Relaxed structures from a DFT study of a regular Al-O bond near the interface of orthorhombic Hf0.5Zr0.5O2(100) on amorphous Al2O3

They can include metastable forms and reference structures, such as a clean host or a free molecule. Learned potentials proposed many of the starting structures, and made any amorphous part.

A reaction's end (Al54H2Hf25O181Zr25), relaxed in r2SCAN:
287
Lattice="11.3069 0 0 0.0483 11.343 0 0 0 24.4208" pbc="T T T"
O 7.107 3.954 0.031
O 6.191 1.586 0.08
O 8.613 6.115 0.149
O 3.608 8.177 0.115
O 7.505 8.698 0.113
O 4.48 10.767 0.089
O 1.375 3.396 0.17
O 4.687 4.478 0.22
O 10.075 10.069 0.375
O 8.985 2.168 0.499
O 11.121 6.441 0.508
O 1.809 10.974 0.518
Zr 6.426 11.089 0.932
Zr 1.917 1.638 1.138
Zr 8.866 4.247 1.142
Zr 4.141 6.384 1.054
Zr 11.105 8.31 1.226
Hf 1.075 5.065 1.419
Hf 9.879 0.61 1.543
Hf 5.546 3.04 1.454
Hf 7.548 7.211 1.497
Hf 3.255 9.731 1.463
O 3.795 1.818 1.795
O 8.172 10.945 1.956
O 10.654 4.034 2.062
O 1.556 8.592 2.058
O 5.935 6.158 2.219
O 9.447 7.918 2.41
O 0.421 1.132 2.492
O 7.319 3.408 2.549
O 2.803 5.636 2.526
O 5.1 10.211 2.464
O 6.076 1.216 2.694
O 3.876 7.998 2.728
O 1.64 3.394 2.779
O 8.377 5.67 2.787
O 10.584 10.269 2.854
O 0.384 6.408 3.086
O 7.105 8.538 3.099
O 2.655 10.945 3.115
O 9.405 1.758 3.211
O 4.887 3.934 3.21
Zr 4.365 0.646 3.719
Zr 8.812 9.659 3.702
Zr 11.158 2.893 3.778
Zr 2.127 7.433 3.787
Zr 6.602 5.132 3.863
Hf 7.572 1.848 4.066
Hf 3.084 4.091 4.108
Hf 9.891 6.378 4.065
Hf 5.34 8.664 4.084
Hf 0.814 10.903 4.095
O 3.191 2.027 4.618
O 10.02 4.345 4.648
O 0.961 8.869 4.636
O 7.732 11.122 4.616
O 5.458 6.626 4.683
O 0.166 1.286 5.132
O 2.431 5.831 5.126
O 9.234 8.106 5.087
O 4.706 10.401 5.12
O 6.961 3.537 5.178
O 5.822 1.311 5.367
O 1.33 3.558 5.403
O 8.117 5.842 5.373
O 3.574 8.137 5.375
O 10.386 10.381 5.433
O 8.866 2.028 5.821
O 4.372 4.302 5.826
O 11.149 6.574 5.797
O 6.646 8.862 5.797
O 2.106 11.09 5.828
Zr 1.974 1.798 6.407
Zr 8.779 4.093 6.406
Zr 4.261 6.377 6.407
Zr 11.034 8.641 6.401
Zr 6.539 10.916 6.388
Hf 10.012 0.63 6.725
Hf 5.522 2.891 6.737
Hf 0.994 5.16 6.717
Hf 7.795 7.435 6.706
Hf 3.288 9.713 6.734
O 6.121 6.265 7.231
O 3.814 1.73 7.287
O 10.614 3.994 7.29
O 1.57 8.593 7.28
O 8.349 10.838 7.306
O 0.489 1.123 7.747
O 2.767 5.671 7.71
O 7.295 3.419 7.753
O 9.558 7.961 7.764
O 5.083 10.218 7.797
O 6.178 1.171 8.037
O 8.487 5.685 7.987
O 3.941 7.971 7.991
O 10.684 10.217 8.033
O 1.642 3.409 8.053
O 0.411 6.307 8.431
O 7.209 8.54 8.443
O 9.436 1.781 8.482
O 4.931 4.002 8.471
O 2.719 10.822 8.493
Zr 4.418 0.615 9.046
Zr 6.682 5.161 9.008
Zr 2.157 7.411 9.005
Zr 11.139 2.897 9.063
Zr 8.884 9.731 9.081
Hf 0.858 10.845 9.302
Hf 7.645 1.877 9.412
Hf 3.127 4.036 9.356
Hf 9.928 6.401 9.351
Hf 5.427 8.632 9.381
O 5.46 6.58 9.789
O 3.218 1.998 9.927
O 0.973 8.84 9.907
O 10.063 4.373 9.969
O 7.75 11.197 9.969
O 2.49 5.767 10.237
O 0.196 1.214 10.324
O 7.095 3.61 10.34
O 9.343 8.129 10.425
O 4.789 10.376 10.498
O 8.113 5.909 10.579
O 3.599 8.105 10.639
O 10.346 10.443 10.639
O 5.765 1.39 10.727
O 1.341 3.518 10.744
O 6.813 8.92 11.014
O 11.2 6.627 11.117
O 8.922 2.039 11.178
O 4.465 4.245 11.163
O 2.147 10.965 11.173
Zr 1.891 1.61 11.526
Zr 4.252 6.303 11.559
Zr 8.68 4.188 11.681
Zr 11.1 8.75 11.652
Zr 6.553 10.909 11.705
Hf 0.925 5.16 11.957
Hf 7.937 7.454 11.971
Hf 3.441 9.603 12.081
Hf 10.055 0.642 12.155
Hf 5.336 2.768 12.239
O 6.006 6.824 12.361
O 10.526 4.181 12.647
O 2.693 5.753 12.718
O 1.611 8.561 12.697
O 8.482 10.728 12.697
O 3.425 2.007 12.769
O 0.408 1.67 12.956
O 7.093 3.473 12.983
O 11.141 10.339 13.119
O 6.186 0.991 13.223
O 8.378 5.755 13.176
O 9.711 8.079 13.171
O 5.223 9.923 13.196
O 3.899 7.781 13.382
H 0.678 6.423 13.491
O 7.397 8.339 13.806
O 9.422 2.014 13.884
Al 2.256 7.121 13.86
Al 5.673 7.786 13.909
O 2.868 10.454 13.892
Al 10.968 3.02 13.955
O 1.354 3.928 14.006
Al 8.662 9.594 14.077
Al 2.871 2.902 14.214
O 4.409 3.767 14.195
Al 1.22 9.899 14.17
Al 7.881 2.696 14.348
Al 7.571 5.651 14.747
Al 6.359 0.347 14.848
O 5.847 6.075 14.792
Al 9.858 7.367 14.856
Al 4.222 9.959 14.978
Al 4.378 5.179 15.206
O 1.581 8.324 15.206
O 2.67 5.859 15.32
O 7.748 10.589 15.271
O 8.064 4.1 15.431
O 6.962 1.82 15.517
O 2.311 2.037 15.532
H 0.611 7.25 15.531
O 5.29 8.544 15.48
O 9.906 9.083 15.452
O 10.767 3.851 15.627
Al 0.933 4.948 15.55
O 11.235 6.503 15.558
O 0.754 10.91 15.637
O 8.591 6.648 15.804
O 5.026 11.335 15.815
Al 1.616 0.859 16.503
O 3.206 9.899 16.477
Al 10.963 9.955 16.601
Al 9.322 3.959 16.687
Al 2.204 8.594 16.919
O 4.376 4.864 16.96
Al 6.069 8.145 17.02
Al 8.179 10.291 16.964
Al 7.278 1.977 17.212
O 9.031 2.307 17.312
O 1.233 5.064 17.361
O 7.788 8.642 17.4
O 6.527 6.464 17.5
O 9.782 10.895 17.468
Al 4.296 10.974 17.487
Al 2.917 5.621 17.612
O 0.434 1.375 17.741
Al 8.452 6.866 17.738
O 7.258 0.279 17.757
O 3.066 7.356 17.781
O 0.681 9.094 17.761
O 2.739 0.58 17.853
O 6.384 3.201 17.933
Al 5.873 4.841 17.93
O 5.264 9.406 17.927
O 8.908 5.056 18.003
Al 10.081 1.187 18.221
O 10.27 7.101 18.316
Al 0.189 5.817 18.614
O 5.017 0.275 19.008
Al 1.609 1.077 19.169
Al 11.313 8.304 19.301
O 3.129 5.357 19.396
Al 6.86 0.09 19.468
O 1.192 6.975 19.49
Al 4.957 9.229 19.621
O 1.646 2.836 19.75
O 5.819 4.931 19.694
O 7.937 6.807 19.722
O 10.166 2.082 19.788
O 10.806 4.704 19.787
Al 3.028 7.254 19.815
O 3.177 9.201 19.844
O 4.949 7.493 19.899
O 8.728 0.154 20.033
Al 9.004 5.12 19.963
O 0.494 11.166 19.957
O 9.799 8.9 20.131
O 4.414 2.814 20.329
O 8.087 3.679 20.319
Al 3.023 3.862 20.283
Al 6.262 6.459 20.344
Al 4.404 1.063 20.447
O 6.769 1.612 20.368
Al 0.05 3.178 20.42
O 6.389 9.999 20.353
O 2.719 0.542 20.514
Al 6.239 3.362 20.46
Al 8.561 1.953 20.642
Al 2.015 10.238 20.749
Al 10.213 10.585 20.655
O 0.797 8.921 20.963
Al 8.878 7.695 21.14
O 9.285 5.987 21.564
O 3.002 7.176 21.819
O 4.976 0.284 21.962
O 2.487 4.282 21.961
O 7.721 8.709 22.042
O 0.189 2.735 22.125
O 6.394 6.257 22.08
Al 6.306 10.291 22.104
O 6.188 3.516 22.274
O 8.707 2.05 22.41
O 0.443 6.336 22.436
Al 0.254 8.097 22.405
O 2.753 10.097 22.419
O 10.283 10.566 22.407
O 5.272 8.893 22.56
Al 2.103 5.892 22.656
Al 3.567 8.557 22.813
Al 1.76 2.963 22.926
O 9.85 7.983 22.892
Al 3.623 0.132 23.113
Al 6.57 7.782 23.113
Al 10.038 5.99 23.285
O 2.719 1.595 23.39
Al 7.247 2.491 23.367
Al 10.159 2.451 23.425
Al 6.035 4.978 23.4
Al 8.838 9.581 23.405
O 7.424 10.874 23.374
O 10.019 4.213 23.762
O 0.809 8.923 23.822
Al 0.244 10.668 23.814
O 11.14 1.085 24.227
O 5.913 6.684 24.336
O 2.408 5.834 24.38

A reaction's end (Al54H2Hf25O181Zr25), relaxed in r2SCAN:
287
Lattice="11.3069 0 0 0.0483 11.343 0 0 0 24.4208" pbc="T T T"
O 7.109 3.964 0.043
O 6.197 1.595 0.082
O 8.618 6.126 0.149
O 3.617 8.187 0.109
O 7.519 8.703 0.114
O 4.484 10.778 0.092
O 1.385 3.412 0.158
O 4.691 4.485 0.215
O 10.079 10.088 0.374
O 8.98 2.178 0.493
O 11.125 6.455 0.508
O 1.811 10.989 0.522
Zr 6.422 11.096 0.937
Zr 4.138 6.389 1.05
Zr 1.907 1.653 1.134
Zr 8.864 4.256 1.142
Zr 11.096 8.326 1.224
Hf 1.071 5.069 1.413
Hf 9.871 0.618 1.543
Hf 5.537 3.041 1.452
Hf 7.543 7.215 1.498
Hf 3.248 9.734 1.458
O 3.785 1.817 1.793
O 8.168 10.945 1.961
O 10.651 4.034 2.064
O 1.545 8.593 2.06
O 5.925 6.162 2.222
O 9.439 7.919 2.411
O 0.411 1.132 2.494
O 2.794 5.634 2.523
O 5.088 10.206 2.465
O 7.307 3.405 2.555
O 6.063 1.21 2.691
O 3.86 7.994 2.727
O 1.631 3.389 2.772
O 8.365 5.668 2.782
O 10.575 10.265 2.852
O 0.371 6.398 3.092
O 7.091 8.533 3.105
O 2.641 10.931 3.122
O 9.389 1.754 3.214
O 4.871 3.929 3.212
Zr 4.35 0.633 3.718
Zr 8.802 9.654 3.705
Zr 11.145 2.886 3.778
Zr 2.11 7.424 3.785
Zr 6.586 5.124 3.859
Hf 7.552 1.836 4.068
Hf 3.067 4.077 4.107
Hf 9.875 6.365 4.066
Hf 5.321 8.647 4.085
Hf 0.801 10.891 4.095
O 3.167 2.011 4.618
O 9.989 4.33 4.649
O 0.936 8.853 4.642
O 7.705 11.106 4.618
O 5.428 6.605 4.693
O 0.138 1.269 5.132
O 2.403 5.816 5.128
O 9.206 8.088 5.088
O 4.679 10.382 5.12
O 6.929 3.523 5.184
O 5.793 1.295 5.361
O 1.303 3.54 5.392
O 8.082 5.827 5.369
O 3.545 8.119 5.382
O 10.355 10.361 5.427
O 8.829 2.005 5.828
O 4.335 4.278 5.839
O 11.119 6.556 5.797
O 6.612 8.839 5.804
O 2.077 11.068 5.837
Zr 1.947 1.778 6.403
Zr 8.739 4.075 6.409
Zr 4.213 6.356 6.411
Zr 11.002 8.621 6.399
Zr 6.498 10.893 6.387
Hf 9.971 0.601 6.723
Hf 5.489 2.863 6.74
Hf 0.96 5.134 6.714
Hf 7.754 7.411 6.706
Hf 3.251 9.685 6.746
O 3.783 1.695 7.291
O 10.582 3.958 7.282
O 6.068 6.248 7.25
O 1.53 8.567 7.293
O 8.31 10.797 7.303
O 0.45 1.095 7.746
O 2.727 5.64 7.721
O 7.257 3.392 7.767
O 9.514 7.94 7.766
O 5.045 10.177 7.8
O 6.14 1.132 8.024
O 1.614 3.37 8.037
O 8.44 5.656 7.969
O 3.882 7.94 8.015
O 10.644 10.19 8.035
O 0.365 6.283 8.412
O 9.394 1.743 8.486
O 4.896 3.959 8.486
O 7.156 8.48 8.461
O 2.677 10.795 8.501
Zr 4.387 0.557 9.049
Zr 11.109 2.848 9.043
Zr 6.614 5.154 9.013
Zr 2.096 7.372 9.021
Zr 8.835 9.699 9.087
Hf 9.871 6.397 9.329
Hf 0.814 10.821 9.302
Hf 7.591 1.833 9.409
Hf 3.096 3.987 9.357
Hf 5.375 8.554 9.412
O 5.346 6.514 9.839
O 3.199 1.948 9.934
O 0.936 8.827 9.917
O 10.063 4.365 9.957
O 7.685 11.148 9.951
O 0.167 1.182 10.342
O 2.422 5.7 10.257
O 6.981 3.566 10.357
O 9.29 8.108 10.444
O 8.055 5.879 10.535
O 4.731 10.307 10.517
O 10.296 10.43 10.642
O 5.726 1.33 10.714
O 1.317 3.442 10.688
O 3.505 8.039 10.685
O 11.176 6.635 11.034
O 6.781 8.877 11.008
O 8.834 1.974 11.159
O 4.337 4.223 11.229
O 2.11 10.906 11.197
Zr 1.885 1.541 11.545
Zr 8.606 4.124 11.633
Zr 4.07 6.261 11.674
Zr 11.064 8.771 11.662
Zr 6.517 10.851 11.707
Hf 0.783 5.049 11.799
Hf 7.872 7.41 11.966
Hf 3.39 9.529 12.123
Hf 10.022 0.629 12.182
Hf 5.338 2.733 12.206
O 5.901 6.833 12.345
O 10.455 3.924 12.507
O 2.24 5.993 12.744
O 8.449 10.679 12.697
O 3.417 2.004 12.777
O 1.504 8.566 12.817
H 10.472 6.019 12.874
O 0.432 1.607 12.985
O 7.095 3.38 12.977
O 8.34 5.69 13.089
O 11.113 10.378 13.134
O 6.095 0.909 13.215
O 9.725 8.091 13.205
O 5.214 9.76 13.182
H 10.98 5.968 13.415
O 3.816 7.68 13.456
O 7.404 8.262 13.83
O 9.432 1.959 13.925
Al 10.981 2.971 13.939
O 1.329 3.94 13.888
Al 5.631 7.826 13.892
O 2.902 10.499 13.893
O 4.413 3.864 14.098
Al 2.121 7.185 14.129
Al 8.691 9.526 14.079
Al 2.878 2.985 14.161
Al 1.228 9.98 14.198
Al 7.933 2.746 14.374
Al 7.707 5.775 14.746
Al 6.416 0.352 14.847
O 5.959 6.111 14.806
O 0.388 6.508 14.893
Al 10.213 7.445 14.895
Al 4.216 9.976 15.032
Al 4.513 5.194 15.216
O 1.68 8.537 15.296
O 7.794 10.569 15.264
O 8.107 4.169 15.416
O 2.798 5.815 15.383
O 7.002 1.838 15.504
Al 1.002 4.94 15.492
O 5.278 8.549 15.498
O 10.047 9.14 15.467
O 2.325 2.259 15.575
O 10.805 3.882 15.582
O 0.813 11.059 15.641
O 5.029 0.013 15.807
O 8.907 6.644 15.763
Al 1.686 1.004 16.506
O 3.267 9.985 16.569
Al 11.069 10.051 16.617
Al 9.375 4.015 16.664
O 4.484 4.889 16.966
Al 6.137 8.176 17.005
Al 2.248 8.678 16.979
Al 8.255 10.321 16.958
Al 7.34 1.998 17.2
O 9.089 2.353 17.273
O 1.227 5.155 17.301
O 7.877 8.655 17.346
O 6.656 6.488 17.445
Al 2.965 5.661 17.502
O 9.844 10.954 17.47
Al 4.368 11.052 17.502
Al 8.559 6.905 17.703
O 7.324 0.305 17.756
O 2.825 0.722 17.841
O 0.493 1.444 17.756
O 3.109 7.391 17.776
O 0.744 9.205 17.825
O 6.468 3.23 17.929
Al 5.975 4.875 17.92
O 5.368 9.45 17.93
O 8.979 5.093 18.002
Al 10.137 1.252 18.2
O 10.358 7.154 18.252
Al 0.247 5.854 18.614
O 5.082 0.326 19.01
Al 1.67 1.121 19.175
O 3.147 5.372 19.328
Al 0.058 8.349 19.305
Al 6.912 0.113 19.472
O 1.234 7.015 19.498
Al 5.005 9.243 19.609
O 5.881 4.965 19.681
O 7.996 6.836 19.718
O 10.189 2.117 19.777
O 1.68 2.868 19.763
O 10.853 4.744 19.788
Al 3.074 7.259 19.775
O 3.225 9.224 19.832
O 5.001 7.506 19.876
Al 9.046 5.146 19.966
O 0.543 11.216 19.974
O 8.756 0.171 20.062
O 9.841 8.919 20.13
O 4.456 2.856 20.326
O 8.129 3.706 20.324
Al 3.061 3.902 20.257
Al 6.318 6.488 20.345
O 6.802 1.641 20.37
Al 0.079 3.207 20.418
O 6.419 10.028 20.359
O 2.782 0.563 20.502
Al 4.464 1.103 20.452
Al 6.281 3.394 20.461
Al 8.593 1.974 20.647
Al 2.062 10.265 20.743
Al 10.258 10.612 20.657
O 0.832 8.961 20.97
Al 8.917 7.719 21.146
O 9.317 6.007 21.57
O 3.043 7.189 21.808
O 2.517 4.31 21.946
O 5.013 0.315 21.973
O 7.747 8.725 22.042
O 0.21 2.762 22.124
O 6.426 6.273 22.081
Al 6.331 10.312 22.107
O 6.223 3.534 22.276
O 8.732 2.069 22.412
O 0.468 6.365 22.435
Al 0.281 8.126 22.405
O 2.788 10.116 22.415
O 10.309 10.585 22.41
Al 2.129 5.918 22.645
O 5.301 8.912 22.562
Al 3.597 8.572 22.805
Al 1.789 2.99 22.913
O 9.874 8.005 22.897
Al 3.649 0.155 23.108
Al 6.593 7.795 23.116
Al 10.059 6.009 23.292
O 2.731 1.611 23.385
Al 7.274 2.499 23.381
Al 10.181 2.472 23.425
Al 6.051 4.991 23.401
Al 8.852 9.598 23.405
O 7.443 10.888 23.385
O 10.034 4.23 23.771
O 0.823 8.944 23.831
Al 0.256 10.688 23.818
O 11.149 1.105 24.235
O 5.917 6.695 24.334
O 2.412 5.846 24.375

A reaction's end (Al54H2Hf25O181Zr25), relaxed in r2SCAN:
287
Lattice="11.3069 0 0 0.0483 11.343 0 0 0 24.4208" pbc="T T T"
O 7.109 3.96 0.034
O 6.194 1.589 0.083
O 3.61 8.18 0.107
O 7.504 8.7 0.108
O 4.484 10.768 0.085
O 1.387 3.4 0.173
O 4.688 4.478 0.217
O 8.618 6.118 0.152
O 10.074 10.073 0.371
O 8.978 2.168 0.488
O 11.124 6.446 0.508
O 1.81 10.977 0.515
Zr 6.425 11.091 0.934
Zr 4.142 6.386 1.05
Zr 1.92 1.639 1.14
Zr 8.867 4.248 1.145
Zr 11.105 8.316 1.224
Hf 1.077 5.067 1.42
Hf 9.878 0.613 1.541
Hf 5.545 3.041 1.454
Hf 7.549 7.213 1.496
Hf 3.256 9.73 1.459
O 3.796 1.818 1.795
O 8.173 10.945 1.954
O 10.656 4.032 2.062
O 1.557 8.59 2.056
O 5.938 6.158 2.217
O 9.449 7.918 2.409
O 0.421 1.132 2.49
O 2.806 5.635 2.524
O 5.1 10.21 2.461
O 7.32 3.407 2.55
O 6.077 1.215 2.696
O 3.878 7.997 2.724
O 1.641 3.394 2.782
O 8.379 5.671 2.788
O 10.585 10.268 2.85
O 0.386 6.403 3.09
O 7.106 8.538 3.098
O 2.655 10.944 3.111
O 9.404 1.759 3.208
O 4.888 3.934 3.212
Zr 4.366 0.642 3.721
Zr 8.815 9.656 3.704
Zr 11.16 2.889 3.78
Zr 2.129 7.429 3.787
Zr 6.604 5.13 3.862
Hf 7.572 1.845 4.069
Hf 3.085 4.087 4.111
Hf 9.894 6.372 4.069
Hf 5.341 8.659 4.083
Hf 0.816 10.899 4.094
O 3.191 2.023 4.617
O 0.961 8.863 4.636
O 7.735 11.119 4.615
O 10.021 4.34 4.651
O 5.458 6.62 4.684
O 0.165 1.28 5.13
O 2.431 5.827 5.129
O 9.235 8.1 5.087
O 4.707 10.395 5.117
O 6.96 3.534 5.181
O 5.823 1.306 5.367
O 1.33 3.552 5.407
O 8.118 5.836 5.375
O 3.574 8.131 5.373
O 10.386 10.375 5.431
O 8.866 2.023 5.822
O 4.371 4.295 5.83
O 11.149 6.567 5.801
O 6.648 8.854 5.795
O 2.108 11.084 5.825
Zr 1.974 1.79 6.409
Zr 8.778 4.088 6.411
Zr 4.26 6.37 6.409
Zr 11.033 8.634 6.403
Zr 6.54 10.909 6.388
Hf 10.01 0.622 6.726
Hf 5.523 2.884 6.74
Hf 0.993 5.152 6.723
Hf 7.795 7.428 6.709
Hf 3.288 9.706 6.734
O 6.12 6.257 7.233
O 3.816 1.721 7.285
O 10.613 3.988 7.299
O 1.569 8.586 7.283
O 8.348 10.828 7.307
O 0.487 1.114 7.744
O 2.769 5.661 7.718
O 7.295 3.41 7.76
O 9.558 7.952 7.768
O 5.083 10.208 7.793
O 6.181 1.162 8.039
O 8.487 5.674 7.991
O 3.938 7.962 7.991
O 10.68 10.209 8.032
O 1.642 3.398 8.059
O 0.411 6.299 8.433
O 7.207 8.529 8.441
O 9.435 1.773 8.482
O 4.931 3.991 8.475
O 2.72 10.816 8.486
Zr 4.422 0.602 9.045
Zr 6.681 5.153 9.013
Zr 2.155 7.401 9.008
Zr 11.139 2.882 9.069
Zr 8.881 9.72 9.086
Hf 0.86 10.829 9.3
Hf 7.646 1.869 9.421
Hf 3.13 4.027 9.361
Hf 9.928 6.395 9.357
Hf 5.425 8.616 9.384
O 5.452 6.564 9.793
O 3.226 1.99 9.924
O 0.97 8.825 9.907
O 10.074 4.364 9.996
O 7.758 11.192 9.975
O 0.202 1.197 10.319
O 2.474 5.753 10.253
O 7.088 3.602 10.356
O 9.338 8.118 10.435
O 4.788 10.363 10.489
O 8.109 5.901 10.579
O 3.598 8.087 10.644
O 10.35 10.423 10.638
O 5.771 1.377 10.728
O 1.336 3.496 10.748
O 6.814 8.909 11.003
O 11.189 6.61 11.111
O 8.943 2.046 11.171
O 4.459 4.231 11.17
O 2.154 10.957 11.156
Zr 1.907 1.595 11.519
Zr 4.242 6.29 11.575
Zr 8.683 4.188 11.683
Zr 11.102 8.732 11.663
Zr 6.543 10.891 11.709
Hf 0.946 5.153 11.952
Hf 7.934 7.451 11.982
Hf 10.053 0.618 12.141
Hf 3.427 9.588 12.082
Hf 5.357 2.757 12.241
O 5.99 6.834 12.364
O 10.52 4.209 12.743
O 2.699 5.74 12.741
O 1.621 8.581 12.672
O 8.475 10.722 12.685
O 3.439 1.982 12.775
O 0.422 1.625 12.945
O 7.118 3.444 12.991
O 11.133 10.329 13.123
O 6.155 0.965 13.227
O 8.358 5.752 13.167
O 9.712 8.089 13.209
O 5.211 9.884 13.182
H 0.695 6.503 13.363
O 3.869 7.768 13.43
O 7.382 8.358 13.785
O 9.431 1.965 13.87
Al 2.195 7.124 13.889
Al 5.662 7.797 13.908
O 2.864 10.46 13.887
Al 10.995 2.933 13.958
O 1.375 3.893 13.953
Al 8.651 9.599 14.072
Al 2.9 2.892 14.206
O 4.433 3.765 14.184
Al 1.215 9.9 14.178
Al 7.933 2.715 14.361
H 10.58 5.494 14.368
Al 7.614 5.691 14.775
O 5.872 6.068 14.802
Al 6.357 0.373 14.867
Al 9.938 7.457 14.92
Al 4.22 9.948 14.968
O 10.962 6.013 15.113
Al 4.393 5.178 15.196
O 1.459 8.309 15.184
O 2.65 5.81 15.343
O 7.743 10.601 15.266
O 8.198 4.132 15.413
O 6.974 1.856 15.512
O 5.309 8.549 15.485
O 9.916 9.141 15.484
O 2.316 2.154 15.601
Al 0.992 4.787 15.561
O 0.765 10.97 15.623
O 10.881 3.585 15.694
O 8.587 6.762 15.803
O 5.009 11.338 15.808
Al 1.59 0.928 16.51
O 3.194 9.863 16.451
Al 10.987 10.021 16.61
Al 9.412 3.893 16.71
Al 2.147 8.573 16.856
O 4.371 4.883 16.954
Al 6.075 8.153 17.027
Al 8.185 10.296 16.957
Al 7.274 1.986 17.217
O 1.175 5.127 17.332
O 9.017 2.288 17.373
O 7.778 8.664 17.43
O 6.545 6.463 17.503
O 9.774 10.904 17.476
Al 4.266 10.954 17.476
Al 2.892 5.648 17.564
O 7.233 0.28 17.732
Al 8.466 6.881 17.719
O 2.717 0.575 17.84
O 0.405 1.374 17.77
O 3.034 7.374 17.761
O 0.693 9.151 17.768
O 6.381 3.225 17.913
Al 5.855 4.855 17.932
O 5.247 9.407 17.926
O 9.002 5.065 17.977
O 10.29 7.16 18.23
Al 10.053 1.157 18.304
Al 0.155 5.849 18.608
O 4.999 0.276 19.001
Al 1.596 1.084 19.169
Al 11.316 8.342 19.279
Al 6.844 0.102 19.441
O 3.105 5.368 19.359
O 1.172 6.999 19.483
Al 4.96 9.237 19.622
O 1.653 2.852 19.74
O 5.802 4.935 19.698
O 7.96 6.79 19.712
O 10.182 2.132 19.823
O 10.819 4.745 19.814
Al 3.017 7.266 19.787
O 4.956 7.496 19.882
O 3.182 9.207 19.855
O 8.774 0.195 19.957
Al 9.011 5.126 19.97
O 0.483 11.178 19.962
O 9.795 8.9 20.126
O 4.415 2.819 20.324
O 8.074 3.697 20.306
Al 3.031 3.881 20.264
Al 6.268 6.462 20.335
O 6.402 10.014 20.344
Al 4.391 1.067 20.439
O 6.782 1.617 20.353
Al 0.072 3.216 20.436
O 2.708 0.551 20.509
Al 6.234 3.367 20.465
Al 8.569 1.982 20.636
Al 2.015 10.245 20.749
Al 10.214 10.585 20.655
O 0.789 8.942 20.963
Al 8.885 7.695 21.147
O 9.279 5.987 21.577
O 2.998 7.185 21.808
O 4.972 0.29 21.952
O 2.5 4.294 21.951
O 7.72 8.71 22.035
O 0.21 2.756 22.137
O 6.394 6.26 22.073
Al 6.303 10.3 22.097
O 6.197 3.513 22.277
O 8.715 2.061 22.402
O 0.445 6.339 22.434
Al 0.258 8.1 22.399
O 2.753 10.107 22.419
O 10.264 10.577 22.405
O 5.272 8.899 22.546
Al 2.108 5.901 22.65
Al 3.566 8.562 22.803
Al 1.782 2.978 22.93
O 9.852 7.99 22.886
Al 3.627 0.137 23.113
Al 6.567 7.786 23.107
Al 10.043 5.993 23.291
O 2.73 1.603 23.393
Al 7.264 2.492 23.379
Al 10.169 2.458 23.42
Al 6.038 4.979 23.397
Al 8.834 9.586 23.402
O 7.422 10.878 23.366
O 10.024 4.217 23.767
O 0.806 8.93 23.816
Al 0.241 10.673 23.811
O 11.141 1.089 24.225
O 5.914 6.685 24.33
O 2.41 5.838 24.375
